Relaxed crystal structures

MgZn5N4 (Pmmn), relaxed in r2SCAN:
{"group": "Pmmn", "origin": 2, "cell": {"a": 7.237, "b": 6.578, "c": 4.914}, "sites": [["Zn", "8g", 0.9346, 0.0004, 0.2516], ["Zn", "2a", 0.25, 0.25, 0.2661], ["Mg", "2b", 0.25, 0.75, 0.2755], ["N", "4e", 0.25, -0.0004, 0.0378], ["N", "4f", 0.0001, 0.25, 0.5009]]}

MgZn2N2 (Pmma), relaxed in r2SCAN:
{"group": "Pmma", "cell": {"a": 7.261, "b": 3.319, "c": 4.897}, "sites": [["Mg", "2e", 0.25, 0, 0.2269], ["Zn", "4j", 0.0659, 0.5, 0.7508], ["N", "2a", 0, 0, 0], ["N", "2f", 0.25, 0.5, 0.4614]]}

MgZn2N2 (Pmna), relaxed in r2SCAN:
{"group": "Pmna", "cell": {"a": 6.571, "b": 5.06, "c": 7.057}, "sites": [["Zn", "4h", 0, 0.7487, 0.0619], ["Zn", "4g", 0.25, 0.2314, 0.25], ["Mg", "4h", 0.5, 0.7523, 0.05], ["N", "4e", 0.2463, 0, 0], ["N", "4h", 0, 0.4575, 0.2577]]}

ZnNH (P213), relaxed in r2SCAN:
{"group": "P2_13", "cell": {"a": 5.186}, "sites": [["Zn", "4a", 0.1013, 0.1013, 0.1013], ["N", "4a", 0.7009, 0.7009, 0.7009], ["H", "4a", 0.8144, 0.8144, 0.8144]]}

MgZn2N2 (C2/c), relaxed in r2SCAN:
{"group": "C2/c", "cell": {"a": 9.176, "b": 5.275, "c": 5.6, "beta": 122.54}, "sites": [["Mg", "4e", 0, 0.9561, 0.25], ["Zn", "8f", 0.1538, 0.5844, 0.7617], ["N", "8f", 0.1082, 0.7495, 0.0683]]}

MgZn5N4 (C2), relaxed in r2SCAN:
{"group": "C2", "cell": {"a": 9.153, "b": 5.282, "c": 5.565, "beta": 122.66}, "sites": [["Mg", "2a", 0, 0.956, 0], ["Zn", "2b", 0, 0.0549, 0.5], ["Zn", "4c", 0.151, 0.5907, 0.5051], ["Zn", "4c", 0.1561, 0.4108, 0.0098], ["N", "4c", 0.1084, 0.7463, 0.8202], ["N", "4c", 0.1089, 0.2475, 0.3236]]}
